Relaxed point defects in Ta3Si (P42/n)

Each is one defect in a periodic cell, named by the atoms that it adds and removes. Nearby atoms may have rearranged, and its site needn't be the most stable one. Unless it was free, the lattice is the bulk crystal's, which may come from another functional.

Fe in place of one Ta atom (FeSi16Ta47, net moment 2.4 μB), relaxed in r2SCAN:
64
Lattice="0 0 10.3873 0 -10.1682 -5.1936 10.1682 0 5.1936" pbc="T T T"
Ta 2.742 -9.105 -2.727
Si 0.459 -7.95 -2.436
Ta 5.455 -9.521 -1.228
Si 2.863 -9.706 -0.164
Si 2.23 -5.541 -0.145
Ta 1.059 -7.818 0.134
Ta 4.025 -7.427 0.123
Ta 3.415 -3.563 1.14
Ta 1.67 -1.511 1.135
Ta 0.369 -4.445 1.233
Ta 9.516 -9.805 1.378
Ta 5.726 -5.45 1.372
Ta 6.616 -8.487 1.455
Ta 8.7 -6.734 1.451
Si 5.549 -2.866 2.441
Ta 2.74 -9.104 2.471
Ta 2.338 -6.136 2.51
Ta 7.84 -4.031 2.697
Si 0.452 -7.93 2.762
Si 4.629 -7.31 2.755
Ta 3.561 -1.672 3.732
Ta 4.423 -4.714 3.831
Ta 1.501 -3.411 3.753
Ta 0.639 -0.369 3.829
Ta 9.829 -5.706 3.942
Ta 5.464 -9.521 3.969
Ta 6.76 -6.592 4.048
Ta 8.5 -8.641 4.063
Si 2.88 -9.717 5.028
Ta 9.125 -2.351 5.049
Si 2.154 -5.522 5.091
Ta 6.149 -2.742 5.064
Ta 1.075 -7.875 5.309
Ta 4.014 -7.404 5.31
Si 7.958 -4.627 5.343
Si 7.313 -0.46 5.354
Ta 3.422 -3.57 6.34
Ta 1.689 -1.51 6.327
Fe 0.393 -4.346 6.412
Ta 4.72 -0.645 6.417
Ta 9.531 -9.795 6.569
Ta 5.74 -5.446 6.565
Ta 6.598 -8.497 6.652
Ta 8.648 -6.753 6.654
Si 5.554 -2.861 7.634
Si 9.713 -2.224 7.629
Ta 2.297 -6.127 7.668
Si 4.61 -7.294 7.944
Ta 7.844 -4.032 7.923
Ta 7.436 -1.059 7.92
Ta 1.523 -3.435 8.912
Ta 3.566 -1.682 8.933
Ta 4.434 -4.717 9.015
Ta 0.651 -0.371 9.008
Ta 8.498 -8.648 9.248
Ta 6.75 -6.607 9.246
Ta 9.818 -5.719 9.216
Ta 6.149 -2.735 10.265
Ta 9.133 -2.355 10.281
Si 7.936 -4.628 10.543
Si 7.327 -0.461 10.549
Ta 4.727 -0.649 11.615
Si 9.734 -2.251 12.812
Ta 7.451 -1.061 13.112

Fe in place of one Si atom (FeSi15Ta48, net moment 1.3 μB), relaxed in r2SCAN:
64
Lattice="0 0 10.3873 0 -10.1682 -5.1936 10.1682 0 5.1936" pbc="T T T"
Ta 2.684 -9.082 -2.711
Fe 0.505 -7.859 -2.566
Ta 5.453 -9.538 -1.226
Si 2.848 -9.716 -0.163
Si 2.227 -5.54 -0.15
Ta 1.032 -7.832 0.059
Ta 4.016 -7.434 0.124
Ta 3.415 -3.558 1.14
Ta 0.364 -4.439 1.228
Ta 1.674 -1.514 1.162
Ta 9.525 -9.786 1.398
Ta 5.709 -5.454 1.372
Ta 6.577 -8.514 1.462
Ta 8.634 -6.781 1.491
Si 5.539 -2.846 2.438
Ta 2.751 -9.113 2.468
Ta 2.343 -6.139 2.482
Si 0.466 -7.941 2.735
Ta 7.806 -4.02 2.727
Si 4.622 -7.305 2.768
Ta 1.513 -3.424 3.745
Ta 3.559 -1.674 3.733
Ta 4.436 -4.708 3.825
Ta 0.646 -0.402 3.826
Ta 5.45 -9.524 3.976
Ta 8.535 -8.622 4.021
Ta 9.794 -5.715 3.955
Ta 6.764 -6.593 4.052
Si 2.849 -9.714 5.038
Si 2.219 -5.549 5.041
Ta 6.14 -2.735 5.067
Ta 9.115 -2.341 5.066
Ta 1.046 -7.832 5.301
Ta 4.02 -7.434 5.333
Si 7.943 -4.615 5.359
Si 7.317 -0.455 5.355
Ta 3.412 -3.568 6.337
Ta 1.674 -1.53 6.334
Ta 0.361 -4.476 6.444
Ta 4.708 -0.651 6.416
Ta 9.543 -9.809 6.548
Ta 8.662 -6.746 6.641
Ta 5.735 -5.455 6.568
Ta 6.616 -8.494 6.652
Si 5.543 -2.856 7.632
Si 9.703 -2.237 7.632
Ta 2.357 -6.155 7.695
Ta 7.813 -4.026 7.934
Ta 7.432 -1.056 7.929
Si 4.639 -7.323 7.954
Ta 1.534 -3.418 8.931
Ta 3.572 -1.668 8.931
Ta 4.453 -4.71 9.026
Ta 0.643 -0.372 9.019
Ta 8.506 -8.651 9.245
Ta 6.757 -6.606 9.248
Ta 9.795 -5.732 9.167
Ta 6.145 -2.728 10.263
Ta 9.106 -2.364 10.263
Si 7.329 -0.444 10.538
Si 7.935 -4.64 10.56
Ta 4.714 -0.626 11.623
Si 9.716 -2.239 12.828
Ta 7.442 -1.054 13.103
